Relaxed structures from a DFT study of C at the Σ11 (332)[1-10] symmetric tilt grain boundary in bcc Mo

They can include metastable forms and reference structures, such as a clean host or a free molecule. Learned potentials proposed many of the starting structures, and made any amorphous part.

A bicrystal and its third vector (CMo152), relaxed in r2SCAN:
153
Lattice="8.9117 5.225 0.0049 -8.9117 5.225 -0.0078 0.0185 -0.0073 26.0303" pbc="T T T"
Mo -0.01 1.11 0.654
Mo -4.465 6.333 0.654
Mo -0.009 6.333 0.653
Mo 4.442 6.334 0.653
Mo -6.693 4.925 0.954
Mo -2.237 4.926 0.955
Mo 2.218 4.922 0.96
Mo 6.674 4.927 0.969
Mo -4.474 3.47 1.867
Mo -0.016 3.471 1.872
Mo 4.437 3.471 1.878
Mo -0.016 8.697 1.872
Mo -2.244 2.039 2.447
Mo 2.213 2.039 2.455
Mo -2.243 7.261 2.454
Mo 2.212 7.264 2.456
Mo -0.015 0.593 3.152
Mo -4.47 5.818 3.153
Mo -0.014 5.819 3.152
Mo 4.441 5.818 3.153
Mo -6.7 4.408 3.783
Mo -2.244 4.408 3.783
Mo 2.211 4.409 3.789
Mo 6.667 4.409 3.795
Mo -4.472 2.978 4.492
Mo -0.015 2.977 4.496
Mo 4.442 2.975 4.505
Mo -0.016 8.202 4.497
Mo -2.244 1.555 5.14
Mo 2.211 1.554 5.146
Mo -2.242 6.779 5.145
Mo 2.212 6.78 5.147
Mo -0.017 0.126 5.822
Mo -0.014 5.35 5.824
Mo -4.473 5.351 5.824
Mo 4.439 5.352 5.823
Mo -2.244 3.925 6.491
Mo 2.213 3.924 6.498
Mo 6.668 3.926 6.504
Mo 2.211 9.15 6.496
Mo -0.019 2.5 7.17
Mo -4.47 7.727 7.167
Mo -0.016 7.725 7.172
Mo 4.438 7.724 7.172
Mo -6.702 6.295 7.842
Mo -2.24 6.296 7.844
Mo 6.665 6.295 7.844
Mo 2.211 6.299 7.851
Mo -4.472 4.873 8.492
Mo -0.017 4.874 8.499
Mo 4.44 4.878 8.505
Mo -0.016 10.099 8.5
Mo -2.25 3.439 9.195
Mo 2.204 3.446 9.198
Mo -2.24 8.664 9.204
Mo 2.21 8.664 9.206
Mo -0.024 2.034 9.833
Mo -4.47 7.256 9.827
Mo -0.009 7.26 9.85
Mo 4.437 7.254 9.845
Mo -6.691 5.808 10.526
Mo -2.24 5.81 10.53
Mo 6.671 5.811 10.537
Mo 2.206 5.806 10.552
Mo -4.473 4.368 11.122
Mo -0.045 4.395 11.137
Mo 4.457 4.386 11.136
Mo -0.012 9.616 11.13
Mo -2.247 2.925 12.024
Mo 2.19 2.935 11.955
Mo -2.226 8.167 12.015
Mo 2.223 8.156 12.06
Mo -4.392 6.697 12.345
Mo -0.034 1.521 12.355
Mo 4.452 6.734 12.355
Mo -0.014 6.757 12.362
C 3.139 2.348 13.702
Mo -4.424 4.118 13.669
Mo 0.053 4.121 13.673
Mo 4.413 4.096 13.677
Mo 0.032 9.349 13.659
Mo -2.168 5.489 13.961
Mo 6.713 5.506 13.98
Mo -6.649 5.615 13.997
Mo 2.235 5.612 14.011
Mo -0.002 1.744 14.9
Mo 0.046 6.984 14.894
Mo 4.498 6.96 14.878
Mo -4.259 6.896 14.997
Mo 2.278 3.149 15.45
Mo -2.182 3.175 15.469
Mo -2.172 8.413 15.475
Mo 2.272 8.4 15.481
Mo -4.402 4.586 16.194
Mo 0.045 4.624 16.183
Mo 4.511 4.617 16.192
Mo 0.055 9.847 16.177
Mo -6.628 6.022 16.82
Mo 2.277 6.021 16.821
Mo 6.728 6.029 16.822
Mo -2.147 6.017 16.855
Mo 0.053 2.238 17.523
Mo 0.052 7.466 17.528
Mo 4.506 7.454 17.524
Mo -4.402 7.466 17.552
Mo -2.173 3.655 18.183
Mo 2.278 3.656 18.187
Mo -2.171 8.885 18.18
Mo 2.278 8.878 18.184
Mo -4.402 5.081 18.856
Mo 0.06 5.081 18.862
Mo 4.507 5.088 18.867
Mo 0.056 10.312 18.856
Mo -2.174 1.285 19.526
Mo -6.634 6.512 19.529
Mo -2.168 6.51 19.541
Mo 2.28 6.513 19.53
Mo -4.402 2.71 20.202
Mo 0.052 2.709 20.206
Mo 4.514 2.71 20.218
Mo 0.054 7.935 20.207
Mo -6.632 4.14 20.877
Mo -2.173 4.139 20.878
Mo 2.282 4.139 20.882
Mo 6.739 4.142 20.889
Mo 0.053 0.336 21.535
Mo -4.403 5.562 21.535
Mo 0.058 5.561 21.535
Mo 4.508 5.562 21.534
Mo -2.173 1.768 22.236
Mo 2.282 1.768 22.241
Mo -2.171 6.991 22.244
Mo 2.282 6.993 22.241
Mo -4.403 3.178 22.871
Mo 0.054 3.178 22.876
Mo 4.508 3.179 22.882
Mo 0.053 8.403 22.876
Mo -6.631 4.621 23.571
Mo -2.173 4.622 23.569
Mo 2.283 4.62 23.58
Mo 6.738 4.624 23.58
Mo 0.056 0.826 24.164
Mo -4.4 6.051 24.165
Mo 0.058 6.052 24.165
Mo 4.513 6.052 24.162
Mo -2.182 2.282 25.052
Mo 2.277 2.285 25.066
Mo -2.179 7.509 25.058
Mo 2.276 7.511 25.06
Mo -4.405 3.696 25.372
Mo 0.046 3.695 25.376
Mo 4.51 3.698 25.385
Mo 0.047 8.921 25.379

A bicrystal and its third vector (CMo38), relaxed in r2SCAN:
39
Lattice="4.4559 0 0.0037 0 5.225 -0.0068 0.0217 -0.0338 26.1412" pbc="T T T"
Mo 4.445 1.098 0.659
Mo 2.222 4.906 0.963
Mo 4.436 3.461 1.877
Mo 2.211 2.027 2.456
Mo 4.443 0.585 3.154
Mo 2.21 4.399 3.79
Mo 4.441 2.972 4.5
Mo 2.212 1.546 5.144
Mo 4.439 0.123 5.829
Mo 2.213 3.921 6.497
Mo 4.439 2.496 7.17
Mo 2.21 1.071 7.847
Mo 4.439 4.873 8.505
Mo 2.203 3.438 9.191
Mo 4.434 2.031 9.837
Mo 2.221 0.575 10.534
Mo 4.438 4.389 11.145
Mo 2.19 2.948 11.975
Mo 0.037 1.482 12.386
Mo 4.4 4.095 13.729
C 3.123 2.369 13.75
Mo 2.249 0.424 14.053
Mo 0.124 1.637 15.089
Mo 2.278 3.132 15.537
Mo 0.065 4.541 16.298
Mo 2.308 0.736 16.956
Mo 0.066 2.188 17.658
Mo 2.292 3.597 18.305
Mo 0.072 5.027 18.981
Mo 2.298 1.228 19.655
Mo 0.071 2.65 20.327
Mo 2.297 4.079 20.998
Mo 0.07 0.28 21.653
Mo 2.302 1.705 22.36
Mo 0.069 3.119 22.992
Mo 2.302 4.56 23.694
Mo 0.078 0.766 24.281
Mo 2.291 2.22 25.179
Mo 0.069 3.636 25.494
